Relaxed structures: P4/mbm V3B2(100) on R-3 ZnSnF6(01-12)

5 cells of V3B2(100) on 3 of ZnSnF6(01-12), with [010] along [01-1-1]; the film is strained by −0.1% and −3.7% in the plane and +0.8% along its normal. The learned potential PET-MAD placed the film on the substrate, for up to three pairs of terminations. DFT then relaxed up to 6 Å on each side of the interface, with the rest of the substrate held and the rest of the film rigid, and the same atoms of each slab alone.

The interface (40 B, 90 F, 15 Sn, 60 V and 15 Zn atoms), relaxed in r2SCAN+rVV10:
220
Lattice="0 5.4848 0 -15.0001 0 0 0 0 43.2" pbc="T T F"
F -11.791 4.758 6.558
F -6.791 4.758 6.558
F -1.791 4.758 6.558
F -13.511 2.898 7.809
F -8.511 2.898 7.809
F -3.511 2.898 7.809
F -14.153 0.159 7.866
F -9.153 0.159 7.866
F -4.153 0.159 7.866
Sn -12.523 4.571 8.301
Sn -7.523 4.571 8.301
Sn -2.523 4.571 8.301
Zn -14.989 1.805 8.502
Zn -9.989 1.805 8.502
Zn -4.989 1.805 8.502
F -11.631 0.788 8.895
F -6.631 0.788 8.895
F -1.631 0.788 8.895
F -10.963 3.456 8.883
F -5.963 3.456 8.883
F -0.963 3.456 8.883
F -13.174 4.374 10.174
F -8.174 4.374 10.174
F -3.174 4.374 10.174
F -14.212 1.616 10.317
F -9.212 1.616 10.317
F -4.212 1.616 10.317
F -11.593 2.421 11.555
F -6.593 2.421 11.555
F -1.593 2.421 11.555
F -10.874 5.192 11.55
F -5.874 5.192 11.55
F -0.874 5.192 11.55
Sn -10 1.39 12.106
Sn -5 1.39 12.106
Sn 0 1.39 12.106
Zn -12.5 4.132 12.106
Zn -7.5 4.132 12.106
Zn -2.5 4.132 12.106
F -13.391 0.372 12.648
F -8.391 0.372 12.648
F -3.391 0.372 12.648
F -14.13 3.082 12.653
F -9.13 3.082 12.653
F -4.13 3.082 12.653
F -10.739 1.165 13.929
F -5.739 1.165 13.929
F -0.739 1.165 13.929
F -11.761 3.894 13.966
F -6.761 3.894 13.966
F -1.761 3.894 13.966
F -13.37 1.977 15.241
F -8.37 1.977 15.241
F -3.37 1.977 15.241
F -14.109 4.687 15.246
F -9.109 4.687 15.246
F -4.109 4.687 15.246
Zn -10 0.927 15.788
Zn -5 0.927 15.788
Zn 0 0.927 15.788
Sn -12.5 3.669 15.788
Sn -7.5 3.669 15.788
Sn -2.5 3.669 15.788
F -10.891 2.651 16.33
F -5.891 2.651 16.33
F -0.891 2.651 16.33
F -11.63 5.361 16.335
F -6.63 5.361 16.335
F -1.63 5.361 16.335
F -14.261 0.689 17.647
F -9.261 0.689 17.647
F -4.261 0.689 17.647
F -13.239 3.444 17.611
F -8.239 3.444 17.611
F -3.239 3.444 17.611
F -11.609 1.481 18.928
F -6.609 1.481 18.928
F -1.609 1.481 18.928
F -10.87 4.256 18.923
F -5.87 4.256 18.923
F -0.87 4.256 18.923
Zn -12.525 3.224 19.427
Sn -10.014 0.454 19.456
Sn -5.012 0.459 19.451
Sn -0.015 0.46 19.47
Zn -7.496 3.22 19.474
Zn -2.477 3.211 19.505
F -9.092 2.103 20.028
F -4.166 2.142 19.999
F -14.134 2.165 20
F -8.398 4.941 20.002
F -3.417 4.938 20.008
F -13.359 4.98 19.957
F -10.684 0.199 21.314
F -5.653 0.174 21.343
F -0.577 0.324 21.323
F -11.95 3.04 21.274
F -6.737 3.075 21.31
F -1.968 3.003 21.364
F -9.337 3.316 22.389
Sn -2.704 1.472 22.628
Sn -13.097 1.448 22.671
Zn -11.051 4.159 22.667
F -4.462 2.711 22.793
Zn -5.486 4.284 22.77
Sn -7.826 2.029 22.891
F -14.64 2.771 22.977
F -12.05 2.887 23.724
F -7.107 3.818 23.754
F -1.99 2.596 24.218
F -10.516 5.111 24.21
F -4.579 5.194 24.228
F -13.625 4.97 24.28
F -1.615 5.32 24.343
Zn -0.301 3.685 24.59
F -6.612 1.431 25.099
F -12.067 1.202 25.35
F -9.088 1.3 25.293
F -14.807 1.355 25.305
F -4.311 1.829 25.633
V -13.505 0.029 26.232
V -1.517 0.12 26.242
V -10.528 5.428 26.165
V -4.515 5.386 26.158
V -7.564 0.193 26.288
B -8.974 4.123 26.726
B -0.075 4.092 26.684
B -6.072 4.175 26.716
B -12.042 4.088 26.755
B -3.008 4.156 26.753
V -6.019 1.987 26.988
V -11.969 1.963 27.129
V -3.03 1.983 27.088
V -0.069 1.98 27.141
V -9.102 1.971 27.156
B -0.019 5.347 27.859
B -12.023 5.366 27.888
B -9.039 5.364 27.898
B -6.034 5.413 27.864
B -3.015 5.409 27.883
V -13.534 3.72 28.235
V -10.525 3.71 28.238
V -7.53 3.73 28.208
V -1.534 3.735 28.248
V -4.531 3.751 28.238
V -13.531 0.999 29.047
V -7.528 1.016 29.044
V -4.527 1.021 29.034
V -10.527 0.998 29.068
V -1.522 1.014 29.061
B -12.028 2.576 29.422
B -9.027 2.585 29.421
B -6.033 2.589 29.391
B -3.022 2.585 29.407
B -0.027 2.587 29.419
V -12.032 4.722 30.084
V -9.023 4.727 30.089
V -6.024 4.735 30.074
V -3.035 4.732 30.084
V -0.026 4.731 30.082
B -12.033 1.373 30.702
B -9.021 1.377 30.703
B -6.027 1.382 30.687
B -3.029 1.381 30.696
B -0.026 1.377 30.702
V -13.527 2.974 31.07
V -10.528 2.971 31.074
V -7.525 2.979 31.062
V -4.53 2.98 31.061
V -1.528 2.977 31.069
V -13.527 0.232 31.929
V -10.528 0.232 31.929
V -7.527 0.232 31.929
V -4.527 0.232 31.929
V -1.527 0.232 31.929
B -12.027 4.121 32.303
B -9.027 4.121 32.303
B -6.027 4.121 32.303
B -3.027 4.121 32.303
B -0.027 4.121 32.303
V -12.028 1.987 32.918
V -9.028 1.987 32.918
V -6.028 1.987 32.918
V -3.028 1.987 32.918
V -0.028 1.987 32.918
B -12.028 5.335 33.594
B -9.028 5.335 33.594
B -6.028 5.335 33.594
B -3.028 5.335 33.594
B -0.028 5.335 33.594
V -13.527 3.752 33.941
V -10.527 3.752 33.941
V -7.527 3.752 33.941
V -4.527 3.752 33.941
V -1.527 3.752 33.941
V -13.528 1 34.757
V -10.528 1 34.757
V -7.528 1 34.757
V -4.528 1 34.757
V -1.528 1 34.757
B -12.028 2.652 35.123
B -9.028 2.652 35.123
B -6.028 2.652 35.123
B -3.028 2.652 35.123
B -0.028 2.652 35.123
V -12.028 4.755 35.933
V -9.028 4.755 35.933
V -6.028 4.755 35.933
V -3.028 4.755 35.933
V -0.028 4.755 35.933
B -12.028 1.42 36.321
B -9.028 1.42 36.321
B -6.028 1.42 36.321
B -3.028 1.42 36.321
B -0.028 1.42 36.321
V -13.528 2.844 36.682
V -10.528 2.844 36.682
V -7.528 2.844 36.682
V -4.528 2.844 36.682
V -1.528 2.844 36.682

The strained slab of P4/mbm V3B2(100) alone (40 B and 60 V atoms), relaxed in r2SCAN+rVV10:
100
Lattice="0 5.4848 0 -15.0001 0 0 0 0 24" pbc="T T F"
V -13.526 0.113 6.813
V -10.526 0.113 6.813
V -7.526 0.113 6.813
V -4.526 0.113 6.813
V -1.526 0.113 6.813
B -12.026 4.185 7.177
B -9.026 4.185 7.177
B -6.026 4.185 7.177
B -3.026 4.185 7.178
B -0.026 4.185 7.178
V -12.026 1.995 7.572
V -9.026 1.995 7.572
V -6.026 1.995 7.572
V -3.026 1.995 7.572
V -0.026 1.995 7.572
B -12.026 5.398 8.389
B -9.026 5.398 8.389
B -6.026 5.398 8.389
B -3.026 5.398 8.389
B -0.026 5.398 8.389
V -13.526 3.722 8.723
V -10.526 3.722 8.723
V -7.526 3.722 8.723
V -4.526 3.722 8.723
V -1.526 3.722 8.723
V -13.526 1.011 9.554
V -10.526 1.011 9.554
V -7.526 1.011 9.554
V -4.526 1.011 9.554
V -1.526 1.012 9.554
B -12.026 2.582 9.906
B -9.026 2.582 9.906
B -6.026 2.582 9.906
B -3.026 2.582 9.906
B -0.026 2.582 9.906
V -12.026 4.725 10.568
V -9.026 4.725 10.568
V -6.026 4.725 10.568
V -3.026 4.725 10.568
V -0.026 4.725 10.568
B -12.026 1.375 11.192
B -9.026 1.375 11.192
B -6.026 1.375 11.192
B -3.026 1.375 11.192
B -0.026 1.375 11.192
V -13.526 2.975 11.564
V -10.526 2.975 11.564
V -7.526 2.975 11.564
V -4.526 2.975 11.564
V -1.526 2.975 11.564
V -13.526 0.23 12.424
V -10.526 0.23 12.424
V -7.526 0.23 12.424
V -4.526 0.23 12.424
V -1.526 0.23 12.424
B -12.026 4.119 12.798
B -9.026 4.119 12.798
B -6.026 4.119 12.798
B -3.026 4.119 12.798
B -0.026 4.119 12.798
V -12.026 1.985 13.413
V -9.026 1.985 13.413
V -6.026 1.985 13.413
V -3.026 1.985 13.413
V -0.026 1.985 13.413
B -12.026 5.333 14.089
B -9.026 5.333 14.089
B -6.026 5.333 14.089
B -3.026 5.333 14.089
B -0.026 5.333 14.089
V -13.526 3.75 14.436
V -10.526 3.75 14.436
V -7.526 3.75 14.436
V -4.526 3.75 14.436
V -1.526 3.75 14.436
V -13.526 0.998 15.251
V -10.526 0.998 15.251
V -7.526 0.998 15.251
V -4.526 0.998 15.251
V -1.526 0.998 15.251
B -12.026 2.65 15.618
B -9.026 2.65 15.618
B -6.026 2.65 15.618
B -3.026 2.65 15.618
B -0.026 2.65 15.618
V -12.027 4.753 16.427
V -9.027 4.753 16.427
V -6.027 4.753 16.427
V -3.027 4.753 16.427
V -0.027 4.753 16.427
B -12.027 1.418 16.815
B -9.027 1.418 16.815
B -6.027 1.418 16.815
B -3.027 1.418 16.815
B -0.027 1.418 16.815
V -13.527 2.841 17.177
V -10.527 2.841 17.177
V -7.527 2.841 17.177
V -4.527 2.841 17.177
V -1.527 2.841 17.177

The interface (40 B, 90 F, 15 Sn, 60 V and 15 Zn atoms), relaxed in r2SCAN+rVV10:
220
Lattice="0 5.4848 0 -15.0001 0 0 0 0 44.8" pbc="T T F"
F -11.791 4.758 7.23
F -6.791 4.758 7.23
F -1.791 4.758 7.23
F -14.153 0.159 8.539
F -9.153 0.159 8.539
F -4.153 0.159 8.539
F -13.511 2.898 8.482
F -8.511 2.898 8.482
F -3.511 2.898 8.482
Sn -12.523 4.571 8.973
Sn -7.523 4.571 8.973
Sn -2.523 4.571 8.973
Zn -14.989 1.805 9.174
Zn -9.989 1.805 9.174
Zn -4.989 1.805 9.174
F -11.631 0.788 9.568
F -6.631 0.788 9.568
F -1.631 0.788 9.568
F -10.963 3.456 9.555
F -5.963 3.456 9.555
F -0.963 3.456 9.555
F -13.174 4.374 10.847
F -8.174 4.374 10.847
F -3.174 4.374 10.847
F -14.212 1.616 10.989
F -9.212 1.616 10.989
F -4.212 1.616 10.989
F -11.593 2.421 12.228
F -6.593 2.421 12.228
F -1.593 2.421 12.228
F -10.874 5.192 12.223
F -5.874 5.192 12.223
F -0.874 5.192 12.223
Sn -10 1.39 12.779
Sn -5 1.39 12.779
Sn 0 1.39 12.779
Zn -12.5 4.132 12.779
Zn -7.5 4.132 12.779
Zn -2.5 4.132 12.779
F -13.391 0.372 13.32
F -8.391 0.372 13.32
F -3.391 0.372 13.32
F -14.13 3.082 13.326
F -9.13 3.082 13.326
F -4.13 3.082 13.326
F -10.739 1.165 14.601
F -5.739 1.165 14.601
F -0.739 1.165 14.601
F -11.761 3.894 14.638
F -6.761 3.894 14.638
F -1.761 3.894 14.638
F -13.37 1.977 15.914
F -8.37 1.977 15.914
F -3.37 1.977 15.914
F -14.109 4.687 15.919
F -9.109 4.687 15.919
F -4.109 4.687 15.919
Zn -10 0.927 16.461
Zn -5 0.927 16.461
Zn 0 0.927 16.461
Sn -12.5 3.669 16.461
Sn -7.5 3.669 16.461
Sn -2.5 3.669 16.461
F -10.891 2.651 17.002
F -5.891 2.651 17.002
F -0.891 2.651 17.002
F -11.63 5.361 17.008
F -6.63 5.361 17.008
F -1.63 5.361 17.008
F -14.261 0.689 18.32
F -9.261 0.689 18.32
F -4.261 0.689 18.32
F -13.239 3.444 18.283
F -8.239 3.444 18.283
F -3.239 3.444 18.283
F -11.609 1.481 19.601
F -6.609 1.481 19.601
F -1.609 1.481 19.601
F -10.87 4.256 19.596
F -5.87 4.256 19.596
F -0.87 4.256 19.596
Sn -10.008 0.456 20.118
Sn -5.007 0.462 20.131
Sn -0.013 0.464 20.105
Zn -12.501 3.203 20.19
Zn -7.514 3.201 20.207
Zn -2.494 3.2 20.153
F -13.391 4.955 20.61
F -8.365 4.971 20.63
F -14.135 2.138 20.666
F -9.158 2.14 20.678
F -4.165 2.156 20.675
F -3.44 4.913 20.735
F -0.789 0.237 21.912
F -1.697 2.994 21.918
F -10.535 0.119 22.01
F -5.658 0.273 22.034
F -11.687 3.119 22.003
F -7.127 3.144 22.183
F -12.915 0.923 22.875
F -14.068 3.783 22.905
Zn -14.561 0.094 23.446
F -3.37 1.405 23.366
F -9.53 2.117 23.709
Zn -4.825 0.324 23.826
Zn -10.616 0.522 23.895
Sn -12.564 2.8 23.857
Sn -1.986 2.941 23.967
F -0.231 1.793 24.088
Sn -7.707 3.092 24.229
F -6.4 5.194 24.744
F -9.246 4.819 24.785
F -12.021 5.013 24.856
F -3.764 4.71 25.024
F -0.197 4.704 25.065
F -10.688 1.225 26.049
F -4.846 1.293 26.01
F -13.755 1.119 26.122
F -1.898 1.11 26.083
F -7.875 1.233 26.083
V -6.346 0.027 26.824
V -9.257 5.393 26.83
V -3.413 5.398 26.842
V -12.222 5.44 26.855
V -0.314 5.414 26.871
B -12.316 3.568 27.736
B -6.309 3.614 27.697
B -0.317 3.545 27.781
B -9.315 3.57 27.75
B -3.308 3.556 27.773
V -13.817 2.009 27.933
V -10.815 2.016 27.945
V -7.808 2.039 27.949
V -4.814 2.024 27.936
V -1.812 2.006 27.925
V -13.813 4.715 28.818
V -10.812 4.72 28.817
V -7.811 4.737 28.817
V -4.814 4.73 28.81
V -1.815 4.713 28.821
B -12.312 0.835 29.079
B -9.31 0.839 29.077
B -6.312 0.849 29.082
B -3.314 0.838 29.074
B -0.315 0.835 29.077
V -12.314 2.935 29.827
V -9.313 2.941 29.828
V -6.309 2.95 29.81
V -3.313 2.936 29.837
V -0.316 2.93 29.844
B -12.311 5.099 30.438
B -9.309 5.105 30.438
B -6.313 5.108 30.436
B -3.316 5.102 30.436
B -0.313 5.096 30.439
V -13.812 1.201 30.805
V -10.813 1.205 30.804
V -7.811 1.211 30.804
V -4.813 1.21 30.802
V -1.814 1.202 30.806
V -13.812 3.953 31.662
V -10.812 3.954 31.66
V -7.812 3.955 31.658
V -4.813 3.955 31.659
V -1.813 3.954 31.664
B -0.313 2.35 32.032
B -12.312 2.351 32.028
B -9.313 2.352 32.029
B -6.312 2.354 32.023
B -3.313 2.351 32.031
V -12.312 0.225 32.667
V -9.312 0.225 32.667
V -6.312 0.225 32.667
V -3.312 0.225 32.667
V -0.312 0.225 32.667
B -12.313 3.577 33.301
B -9.313 3.577 33.301
B -6.313 3.577 33.301
B -3.313 3.577 33.301
B -0.313 3.577 33.301
V -13.813 1.968 33.675
V -10.813 1.968 33.675
V -7.813 1.968 33.675
V -4.813 1.968 33.675
V -1.813 1.968 33.675
V -13.813 4.729 34.5
V -10.813 4.729 34.5
V -7.813 4.729 34.5
V -4.813 4.729 34.5
V -1.813 4.729 34.5
B -12.314 0.838 34.93
B -9.314 0.838 34.93
B -6.314 0.838 34.93
B -3.314 0.838 34.93
B -0.314 0.838 34.93
V -12.312 2.966 35.486
V -9.312 2.966 35.486
V -6.312 2.966 35.486
V -3.312 2.966 35.486
V -0.312 2.966 35.486
B -12.313 5.063 36.171
B -9.313 5.063 36.171
B -6.313 5.063 36.171
B -3.313 5.063 36.171
B -0.313 5.063 36.171
V -13.815 1.175 36.59
V -10.815 1.175 36.59
V -7.815 1.175 36.59
V -4.815 1.175 36.59
V -1.815 1.175 36.59
V -13.815 3.888 37.332
V -10.815 3.888 37.332
V -7.815 3.888 37.332
V -4.815 3.888 37.332
V -1.815 3.888 37.332
B -12.314 2.434 37.546
B -9.314 2.434 37.546
B -6.314 2.434 37.546
B -3.314 2.434 37.546
B -0.314 2.434 37.546

The strained slab of P4/mbm V3B2(100) alone (40 B and 60 V atoms), relaxed in r2SCAN+rVV10:
100
Lattice="0 5.4848 0 -15.0001 0 0 0 0 24" pbc="T T F"
V -12.302 0.129 6.706
V -9.302 0.129 6.706
V -6.301 0.129 6.706
V -3.301 0.129 6.706
V -0.302 0.129 6.706
B -12.301 3.565 7.411
B -9.301 3.565 7.411
B -6.301 3.565 7.411
B -3.301 3.565 7.411
B -0.301 3.565 7.411
V -13.801 1.992 7.665
V -10.801 1.992 7.665
V -7.801 1.992 7.665
V -4.801 1.992 7.665
V -1.801 1.992 7.665
V -13.801 4.737 8.499
V -10.801 4.737 8.499
V -7.801 4.737 8.499
V -4.801 4.737 8.499
V -1.801 4.737 8.499
B -12.301 0.842 8.856
B -9.301 0.842 8.856
B -6.301 0.842 8.856
B -3.301 0.842 8.856
B -0.301 0.842 8.856
V -12.301 2.946 9.541
V -9.301 2.946 9.541
V -6.301 2.946 9.541
V -3.301 2.946 9.541
V -0.301 2.946 9.541
B -12.301 5.101 10.165
B -9.301 5.101 10.165
B -6.301 5.101 10.165
B -3.301 5.101 10.165
B -0.301 5.101 10.165
V -13.801 1.213 10.533
V -10.801 1.213 10.533
V -7.801 1.213 10.533
V -4.801 1.213 10.533
V -1.801 1.213 10.533
V -13.801 3.961 11.381
V -10.801 3.961 11.381
V -7.801 3.961 11.381
V -4.801 3.961 11.381
V -1.801 3.961 11.381
B -12.301 2.359 11.751
B -9.301 2.359 11.751
B -6.301 2.359 11.751
B -3.301 2.359 11.751
B -0.301 2.359 11.751
V -12.301 0.23 12.392
V -9.301 0.23 12.392
V -6.301 0.23 12.392
V -3.301 0.23 12.392
V -0.301 0.23 12.392
B -12.302 3.582 13.026
B -9.302 3.582 13.026
B -6.302 3.582 13.026
B -3.302 3.582 13.026
B -0.302 3.582 13.026
V -13.802 1.974 13.4
V -10.802 1.974 13.4
V -7.802 1.974 13.4
V -4.801 1.974 13.4
V -1.802 1.974 13.4
V -13.802 4.735 14.226
V -10.802 4.735 14.226
V -7.802 4.735 14.226
V -4.801 4.735 14.226
V -1.801 4.735 14.226
B -12.302 0.844 14.655
B -9.302 0.844 14.655
B -6.302 0.844 14.655
B -3.302 0.844 14.655
B -0.302 0.844 14.655
V -12.301 2.971 15.211
V -9.301 2.971 15.211
V -6.301 2.971 15.211
V -3.301 2.971 15.211
V -0.301 2.971 15.211
B -12.302 5.068 15.895
B -9.302 5.068 15.895
B -6.302 5.068 15.895
B -3.302 5.068 15.895
B -0.302 5.068 15.895
V -13.804 1.18 16.315
V -10.804 1.18 16.315
V -7.804 1.18 16.315
V -4.804 1.18 16.315
V -1.804 1.18 16.315
V -13.804 3.893 17.057
V -10.804 3.893 17.057
V -7.804 3.893 17.057
V -4.804 3.893 17.057
V -1.804 3.893 17.057
B -12.303 2.439 17.271
B -9.303 2.439 17.271
B -6.303 2.439 17.271
B -3.303 2.439 17.271
B -0.303 2.439 17.271
